Relaxed structures: Pbca HfO2(010) on I4/mmm Ba4Sb2O(001)

1 cell of HfO2(010) on 1 of Ba4Sb2O(001), with [001] along [010]; the film is strained by +4.2% and +0.7% in the plane and −1.9% along its normal. The learned potential PET-MAD placed the film on the substrate, for up to three pairs of terminations. DFT then relaxed up to 6 Å on each side of the interface, with the rest of the substrate held and the rest of the film rigid, and the same atoms of each slab alone.

The interface (12 Ba, 16 Hf, 35 O and 6 Sb atoms), relaxed in r2SCAN+rVV10:
69
Lattice="5.2513 0 0 0 5.2513 0 0 0 60.48" pbc="T T F"
Ba 0 0.003 7.553
Sb 2.627 2.626 8.12
O 0.005 0.003 10.188
Ba 2.623 0 10.537
Ba 0.003 2.629 10.54
Sb 2.626 2.626 13.174
Ba 0 0 13.774
Ba 2.626 2.626 16.673
Sb 0 0 17.273
Ba 2.626 0 19.781
Ba 0 2.626 19.781
O 2.626 2.626 19.781
Sb 0 0 22.289
Ba 2.626 2.626 22.889
Ba 0 0 25.788
Sb 2.626 2.626 26.388
O 0.014 5.249 28.646
Ba 5.224 2.624 28.843
Ba 2.634 5.25 28.831
Sb 2.607 2.608 31.518
Ba 0.132 0.009 31.698
O 5.147 1.312 33.866
O 0.163 3.994 33.866
Hf 1.158 2.528 34.724
Hf 4.382 5.164 35.111
O 2.719 1.189 35.711
O 2.86 3.811 35.735
O 0.222 1.21 36.345
O 0.172 3.813 36.353
Hf 3.882 2.49 37.144
Hf 1.704 5.104 37.153
O 3.464 0.515 38.06
O 2.17 3.158 38.103
O 0.838 0.493 38.887
O 4.771 3.123 38.879
Hf 1.29 2.474 39.809
Hf 4.311 5.096 39.807
O 2.871 1.2 40.685
O 2.732 3.825 40.684
O 0.106 1.183 41.163
O 0.246 3.811 41.165
Hf 3.919 2.538 42.042
Hf 1.687 5.164 42.04
O 2.146 1.874 42.969
O 3.452 4.5 42.972
O 4.773 1.872 43.765
O 0.824 4.497 43.761
Hf 1.294 2.541 44.694
Hf 4.313 5.163 44.695
O 2.731 1.183 45.571
O 2.873 3.809 45.571
O 0.246 1.202 46.05
O 0.107 3.828 46.051
Hf 3.918 2.473 46.926
Hf 1.685 5.098 46.928
O 3.463 0.506 47.854
O 2.14 3.132 47.854
O 0.817 0.545 48.66
O 4.786 3.169 48.66
Hf 1.24 2.491 49.596
Hf 4.364 5.117 49.595
O 2.826 1.16 50.375
O 2.781 3.784 50.375
O 0.078 1.229 51.041
O 0.275 3.855 51.039
Hf 3.748 2.586 51.787
Hf 1.857 5.211 51.786
O 2.453 1.535 52.828
O 3.151 4.161 52.83

The strained slab of Pbca HfO2(010) alone (16 Hf and 32 O atoms), relaxed in r2SCAN+rVV10:
48
Lattice="5.2513 0 0 0 5.2513 0 0 0 32" pbc="T T F"
O 4.992 1.525 6.568
O 0.505 4.151 6.568
Hf 1.068 2.547 7.583
Hf 4.429 5.172 7.583
O 2.645 1.196 8.345
O 2.851 3.821 8.345
O 0.148 1.125 9.001
O 0.097 3.75 9.001
Hf 3.815 2.457 9.776
Hf 1.681 5.083 9.777
O 3.389 0.505 10.714
O 2.108 3.131 10.715
O 0.784 0.463 11.518
O 4.713 3.09 11.518
Hf 1.238 2.443 12.442
Hf 4.258 5.064 12.44
O 2.819 1.169 13.318
O 2.679 3.794 13.317
O 0.053 1.152 13.796
O 0.194 3.78 13.798
Hf 3.866 2.507 14.675
Hf 1.635 5.133 14.673
O 2.094 1.843 15.602
O 3.399 4.468 15.605
O 4.721 1.84 16.398
O 0.772 4.466 16.394
Hf 1.242 2.51 17.326
Hf 4.261 5.131 17.328
O 2.679 1.152 18.204
O 2.821 3.778 18.204
O 0.193 1.171 18.683
O 0.054 3.796 18.684
Hf 3.865 2.442 19.559
Hf 1.633 5.067 19.56
O 3.41 0.475 20.487
O 2.088 3.1 20.487
O 0.765 0.513 21.293
O 4.734 3.138 21.293
Hf 1.188 2.459 22.228
Hf 4.312 5.086 22.228
O 2.774 1.129 23.008
O 2.728 3.753 23.008
O 0.026 1.198 23.674
O 0.223 3.823 23.672
Hf 3.696 2.555 24.42
Hf 1.805 5.18 24.419
O 2.4 1.504 25.461
O 3.099 4.13 25.463
